Relaxed surfaces of C4Ta8Se8K (P-3m1)

Miller indices refer to the conventional cell with roughly a = 6.7 Å, c = 11.1 Å. A slab's termination, or an adsorbate's site, needn't be the most stable one. Unless it was free, the lattice is the bulk crystal's, which may come from another functional.

A (0001) slab with O added as an adsorbate (8 C, 2 K, 1 O, 16 Se and 16 Ta atoms), relaxed in r2SCAN with the first 25 atoms held:
43
Lattice="6.7066 0 0 0 11.6162 0 0 0 26.7996" pbc="T T F"
K 0 0.006 6.852
Se 3.353 1.942 9.238
Se 0 7.734 9.245
Se 0 1.967 9.26
Se 1.679 4.846 9.252
Se 5.027 4.846 9.252
Se 3.353 7.729 9.251
Se 1.696 10.631 9.262
Se 5.011 10.631 9.262
Ta 1.689 0.982 11.019
Ta 5.018 0.982 11.019
Ta 0 3.892 11.016
Ta 3.353 3.867 11.016
Ta 1.673 6.777 11.019
Ta 5.033 6.777 11.019
Ta 0 9.661 11.017
Ta 3.353 9.656 11.023
C 0 0.002 12.139
C 1.677 2.904 12.15
C 5.03 2.904 12.15
C 1.677 8.712 12.15
C 5.03 8.712 12.15
C 3.353 11.61 12.141
C 0 5.814 12.159
C 3.353 5.806 12.16
Ta 0.001 1.94 13.285
Ta 3.353 1.921 13.289
Ta 1.668 4.827 13.276
Ta 5.042 4.795 13.282
Ta 0.031 7.782 13.288
Ta 3.322 7.779 13.287
Ta 1.679 10.646 13.285
Ta 5.027 10.648 13.28
Se 1.675 0.965 15.049
Se 5.032 0.964 15.049
Se 3.356 3.856 15.047
Se 1.665 6.787 15.047
Se 5.033 6.776 14.958
Se 0.004 3.869 15.065
Se 3.357 9.691 15.06
Se 6.704 9.695 15.058
O 4.994 6.695 16.654
K 2.978 5.693 17.705

A (0001) slab with O added as an adsorbate (8 C, 2 K, 1 O, 16 Se and 16 Ta atoms), relaxed in r2SCAN with the first 25 atoms held:
43
Lattice="6.7066 0 0 0 11.6162 0 0 0 26.7996" pbc="T T F"
K 0 0.006 6.852
Se 3.353 1.942 9.238
Se 0 7.734 9.245
Se 0 1.967 9.26
Se 1.679 4.846 9.252
Se 5.027 4.846 9.252
Se 3.353 7.729 9.251
Se 1.696 10.631 9.262
Se 5.011 10.631 9.262
Ta 1.689 0.982 11.019
Ta 5.018 0.982 11.019
Ta 0 3.892 11.016
Ta 3.353 3.867 11.016
Ta 1.673 6.777 11.019
Ta 5.033 6.777 11.019
Ta 0 9.661 11.017
Ta 3.353 9.656 11.023
C 0 0.002 12.139
C 1.677 2.904 12.15
C 5.03 2.904 12.15
C 1.677 8.712 12.15
C 5.03 8.712 12.15
C 3.353 11.61 12.141
C 0 5.814 12.159
C 3.353 5.806 12.16
Ta 0 1.903 13.29
Ta 3.353 1.906 13.274
Ta 1.693 4.853 13.28
Ta 5.013 4.853 13.28
Ta 0 7.759 13.284
Ta 3.353 7.758 13.288
Ta 1.682 10.646 13.284
Ta 5.025 10.646 13.284
Se 3.353 3.822 15.021
Se 0 3.898 14.996
Se 0 9.687 15.05
Se 1.678 0.96 15.055
Se 5.028 0.96 15.055
Se 1.671 6.787 15.054
Se 5.035 6.787 15.054
Se 3.353 9.688 15.054
O 0 4.102 16.673
K 3.353 5.463 17.571

A (0001) slab (8 C, 2 K, 16 Se and 16 Ta atoms), relaxed in r2SCAN with the first 25 atoms held:
42
Lattice="6.7066 0 0 0 11.6162 0 0 0 26.7996" pbc="T T F"
K 0 0.006 6.852
Se 3.353 1.942 9.238
Se 0 7.734 9.245
Se 0 1.967 9.26
Se 1.679 4.846 9.252
Se 5.027 4.846 9.252
Se 3.353 7.729 9.251
Se 1.696 10.631 9.262
Se 5.011 10.631 9.262
Ta 1.689 0.982 11.019
Ta 5.018 0.982 11.019
Ta 0 3.892 11.016
Ta 3.353 3.867 11.016
Ta 1.673 6.777 11.019
Ta 5.033 6.777 11.019
Ta 0 9.661 11.017
Ta 3.353 9.656 11.023
C 0 0.002 12.139
C 1.677 2.904 12.15
C 5.03 2.904 12.15
C 1.677 8.712 12.15
C 5.03 8.712 12.15
C 3.353 11.61 12.141
C 0 5.814 12.159
C 3.353 5.806 12.16
Ta 0.001 1.938 13.283
Ta 3.352 1.914 13.283
Ta 1.665 4.829 13.281
Ta 5.042 4.831 13.281
Ta 3.355 7.762 13.282
Ta 6.705 7.766 13.277
Ta 1.68 10.648 13.281
Ta 5.027 10.648 13.281
Se 1.674 0.961 15.048
Se 5.032 0.961 15.047
Se 3.354 3.84 15.037
Se 1.658 6.793 15.038
Se 5.048 6.792 15.041
Se 0 9.694 15.048
Se 0 3.865 15.061
Se 3.353 9.689 15.054
K 3.337 5.794 17.451
